Relaxed crystal structures

Dy2Mn3Sb3O14 (C2/m), relaxed in r2SCAN+U:
{"group": "C2/m", "cell": {"a": 12.417, "b": 7.255, "c": 7.163, "beta": 124.7}, "sites": [["Dy", "2a", 0, 0, 0], ["Dy", "2c", 0, 0, 0.5], ["Mn", "2b", 0, 0.5, 0], ["Mn", "4f", 0.25, 0.25, 0.5], ["Sb", "2d", 0, 0.5, 0.5], ["Sb", "4e", 0.25, 0.25, 0], ["O", "4i", 0.1317, 0, 0.3837], ["O", "4i", 0.1697, 0, 0.9074], ["O", "4i", 0.4273, 0, 0.681], ["O", "8j", 0.1219, 0.2941, 0.6692], ["O", "8j", 0.1251, 0.2827, 0.0751]]}

Ag2MnTeO6 (P-31c), relaxed in r2SCAN+U:
{"group": "P-31c", "cell": {"a": 5.124, "c": 11.198}, "sites": [["Te", "2a", 0, 0, 0.25], ["Mn", "2c", "1/3", "2/3", 0.25], ["Ag", "4f", "1/3", "2/3", 0.5346], ["O", "12i", 0.2879, 0.338, 0.346]]}

MnAuAlO4 (P2/c), relaxed in r2SCAN+U:
{"group": "P2/c", "cell": {"a": 6.236, "b": 5.725, "c": 4.974, "beta": 104.95}, "sites": [["Al", "2e", 0, 0.1291, 0.25], ["Mn", "2e", 0, 0.6183, 0.25], ["Au", "2f", 0.5, 0.8725, 0.25], ["O", "4g", 0.1597, 0.1215, 0.635], ["O", "4g", 0.1564, 0.6261, 0.6326]]}

ZnMnTeO6 (P312), relaxed in r2SCAN+U:
{"group": "P312", "cell": {"a": 4.981, "c": 4.494}, "sites": [["Zn", "1a", 0, 0, 0], ["Mn", "1d", "1/3", "2/3", 0.5], ["Te", "1f", "2/3", "1/3", 0.5], ["O", "6l", 0.3543, 0.996, 0.2685]]}

HgMnTeO6 (P312), relaxed in r2SCAN+U:
{"group": "P312", "cell": {"a": 5.083, "c": 4.96}, "sites": [["Hg", "1a", 0, 0, 0], ["Mn", "1d", "1/3", "2/3", 0.5], ["Te", "1f", "2/3", "1/3", 0.5], ["O", "6l", 0.3717, 0.9962, 0.2873]]}

MnPdTeO6 (P312), relaxed in r2SCAN+U:
{"group": "P312", "cell": {"a": 5.043, "c": 4.625}, "sites": [["Pd", "1a", 0, 0, 0], ["Mn", "1d", "1/3", "2/3", 0.5], ["Te", "1f", "2/3", "1/3", 0.5], ["O", "6l", 0.3621, 0.996, 0.2743]]}

CuMnTeO6 (C2), relaxed in r2SCAN+U:
{"group": "C2", "cell": {"a": 5.114, "b": 8.418, "c": 4.519, "beta": 96.54}, "sites": [["Cu", "2a", 0, 0, 0], ["Mn", "2b", 0, 0.3317, 0.5], ["Te", "2b", 0, 0.6664, 0.5], ["O", "4c", 0.6184, 0.995, 0.2721], ["O", "4c", 0.1593, 0.1757, 0.2644], ["O", "4c", 0.1632, 0.8235, 0.2663]]}

MnPt2O6 (Pnnm), relaxed in r2SCAN+U:
{"group": "Pnnm", "cell": {"a": 4.415, "b": 4.552, "c": 9.207}, "sites": [["Mn", "2a", 0, 0, 0], ["Pt", "4e", 0, 0, 0.3327], ["O", "4g", 0.2681, 0.3339, 0], ["O", "8h", 0.276, 0.3436, 0.3395]]}

HgMnWO6 (P312), relaxed in r2SCAN+U:
{"group": "P312", "cell": {"a": 5.071, "c": 4.911}, "sites": [["Hg", "1a", 0, 0, 0], ["Mn", "1d", "1/3", "2/3", 0.5], ["W", "1f", "2/3", "1/3", 0.5], ["O", "6l", 0.3735, 0.9973, 0.2868]]}

AgMnTeO6 (C2), relaxed in r2SCAN+U:
{"group": "C2", "cell": {"a": 5.163, "b": 8.623, "c": 4.836, "beta": 96.88}, "sites": [["Ag", "2a", 0, 0, 0], ["Mn", "2b", 0, 0.3335, 0.5], ["Te", "2b", 0, 0.6653, 0.5], ["O", "4c", 0.6036, 0.996, 0.2822], ["O", "4c", 0.1627, 0.1848, 0.2792], ["O", "4c", 0.167, 0.8167, 0.2819]]}

HgMnTeO6 (P-31c), relaxed in r2SCAN+U:
{"group": "P-31c", "cell": {"a": 5.084, "c": 9.915}, "sites": [["Hg", "2b", 0, 0, 0], ["Mn", "2c", "1/3", "2/3", 0.25], ["Te", "2d", "2/3", "1/3", 0.25], ["O", "12i", 0.996, 0.3717, 0.6436]]}

HgMnTeO6 (P321), relaxed in r2SCAN+U:
{"group": "P321", "cell": {"a": 8.705, "c": 4.881}, "sites": [["Hg", "3e", 0.6289, 0, 0], ["Mn", "3f", 0.3035, 0, 0.5], ["Te", "1a", 0, 0, 0], ["Te", "2d", "1/3", "2/3", 0.4986], ["O", "6g", 0.1104, 0.9033, 0.762], ["O", "6g", 0.479, 0.6027, 0.7122], ["O", "6g", 0.2362, 0.7874, 0.2897]]}
